Relaxed structures: Fm-3m Al(111) on C2/m CoGe(100)

8 cells of Al(111) on 3 of CoGe(100), with [1-21] along [001]; the film is strained by −0.2% and −1.2% in the plane and +0.8% along its normal. The learned potential PET-MAD placed the film on the substrate, for up to three pairs of terminations. DFT then relaxed up to 6 Å on each side of the interface, with the rest of the substrate held and the rest of the film rigid, and the same atoms of each slab alone.

The strained slab of Fm-3m Al(111) alone (Al48), relaxed in r2SCAN+rVV10:
48
Lattice="0 4.8611 0 -11.112 0 0 0 0 25.6" pbc="T T F"
Al -9.261 0.061 7.007
Al -6.483 0.061 7.007
Al -3.705 0.061 7.007
Al -0.927 0.061 7.007
Al -10.65 2.491 7.007
Al -7.872 2.491 7.007
Al -5.094 2.491 7.007
Al -2.316 2.491 7.007
Al -9.26 1.675 9.336
Al -6.482 1.675 9.336
Al -3.704 1.675 9.336
Al -0.926 1.675 9.336
Al -10.649 4.105 9.336
Al -7.871 4.105 9.336
Al -5.093 4.105 9.336
Al -2.315 4.105 9.336
Al -10.653 0.858 11.644
Al -7.875 0.858 11.644
Al -5.097 0.858 11.644
Al -2.319 0.858 11.644
Al -9.264 3.289 11.644
Al -6.486 3.289 11.644
Al -3.708 3.289 11.644
Al -0.93 3.289 11.644
Al -9.264 0.048 13.957
Al -6.486 0.048 13.957
Al -3.708 0.048 13.957
Al -0.93 0.048 13.957
Al -10.653 2.479 13.957
Al -7.875 2.479 13.957
Al -5.097 2.479 13.957
Al -2.319 2.479 13.957
Al -9.262 1.658 16.265
Al -6.484 1.658 16.265
Al -3.706 1.658 16.265
Al -0.928 1.658 16.265
Al -10.651 4.088 16.265
Al -7.873 4.088 16.265
Al -5.095 4.088 16.265
Al -2.317 4.088 16.265
Al -10.654 0.837 18.593
Al -7.876 0.837 18.593
Al -5.098 0.837 18.593
Al -2.32 0.837 18.593
Al -9.265 3.267 18.593
Al -6.487 3.267 18.593
Al -3.709 3.267 18.593
Al -0.931 3.267 18.593

The interface (Al48Co36Ge36), relaxed in r2SCAN+rVV10:
120
Lattice="0 4.8611 0 -11.112 0 0 0 0 43.2" pbc="T T F"
Ge -9.264 3.108 7.165
Ge -5.559 3.108 7.165
Ge -1.855 3.108 7.165
Co -9.264 0.704 7.444
Co -5.56 0.704 7.444
Co -1.856 0.704 7.444
Co -7.413 4.099 8.386
Co -3.709 4.099 8.386
Co -0.005 4.099 8.386
Ge -7.412 1.676 8.542
Ge -3.708 1.676 8.542
Ge -0.004 1.676 8.542
Ge -9.263 4.182 9.849
Ge -5.559 4.182 9.849
Ge -1.855 4.182 9.849
Co -7.41 0.507 10.636
Co -3.706 0.507 10.636
Co -0.002 0.507 10.636
Co -7.41 2.938 10.646
Co -3.706 2.938 10.646
Co -0.002 2.938 10.646
Ge -9.262 1.703 11.423
Ge -5.558 1.703 11.423
Ge -1.854 1.703 11.423
Ge -7.408 4.174 12.727
Ge -3.704 4.174 12.727
Ge 0 4.174 12.727
Co -7.408 1.733 12.871
Co -3.704 1.733 12.871
Co 0 1.733 12.871
Co -9.26 0.246 14.092
Co -5.556 0.246 14.092
Co -1.852 0.246 14.092
Ge -9.26 2.667 14.236
Ge -5.556 2.667 14.236
Ge -1.852 2.667 14.236
Ge -7.408 0.273 15.533
Ge -3.704 0.273 15.533
Ge 0 0.273 15.533
Co -9.26 1.47 16.33
Co -5.556 1.47 16.33
Co -1.852 1.47 16.33
Co -9.26 3.901 16.33
Co -5.556 3.901 16.33
Co -1.852 3.901 16.33
Ge -7.408 2.667 17.127
Ge -3.704 2.667 17.127
Ge 0 2.667 17.127
Ge -9.272 0.276 18.394
Ge -5.56 0.293 18.402
Ge -1.829 0.275 18.389
Co -9.281 2.699 18.58
Co -5.543 2.723 18.588
Co -1.843 2.687 18.605
Co -7.411 1.272 19.687
Co -11.068 1.157 19.796
Co -3.746 1.256 19.771
Ge -11.105 3.597 19.933
Ge -7.425 3.664 19.85
Ge -3.695 3.684 19.887
Ge -1.853 1.213 21.073
Ge -9.24 1.266 21.204
Ge -5.578 1.334 21.202
Co -7.448 4.849 21.842
Co -3.603 4.825 22.037
Co -0.115 4.748 22.186
Co -11.096 2.254 22.271
Ge -1.94 3.4 22.412
Ge -5.572 3.831 22.393
Ge -9.239 3.63 22.465
Co -7.316 2.34 22.683
Co -3.916 2.274 22.731
Al -1.703 0.897 23.856
Al -10.05 0.857 24.156
Al -7.197 0.486 24.284
Al -4.365 0.547 24.408
Al -0.191 3.323 24.465
Al -5.751 2.826 24.668
Al -8.454 2.943 24.775
Al -3.005 3.102 24.774
Al -0.253 1.317 26.604
Al -8.591 1.296 26.839
Al -2.971 1.302 26.806
Al -5.788 1.316 26.853
Al -9.979 3.777 26.855
Al -7.158 3.795 26.878
Al -4.394 3.785 26.899
Al -1.575 3.774 26.902
Al -9.942 2.178 29.185
Al -7.164 2.178 29.185
Al -4.386 2.178 29.185
Al -1.608 2.178 29.185
Al -8.553 4.608 29.185
Al -5.775 4.608 29.185
Al -2.997 4.608 29.185
Al -0.219 4.608 29.185
Al -9.942 0.557 31.499
Al -7.164 0.557 31.499
Al -4.386 0.557 31.499
Al -1.608 0.557 31.499
Al -8.553 2.988 31.499
Al -5.775 2.988 31.499
Al -2.997 2.988 31.499
Al -0.219 2.988 31.499
Al -8.551 1.378 33.807
Al -5.773 1.378 33.807
Al -2.995 1.378 33.807
Al -0.217 1.378 33.807
Al -9.94 3.809 33.807
Al -7.162 3.809 33.807
Al -4.384 3.809 33.807
Al -1.606 3.809 33.807
Al -9.944 2.199 36.135
Al -7.166 2.199 36.135
Al -4.388 2.199 36.135
Al -1.61 2.199 36.135
Al -8.555 4.63 36.135
Al -5.777 4.63 36.135
Al -2.999 4.63 36.135
Al -0.221 4.63 36.135
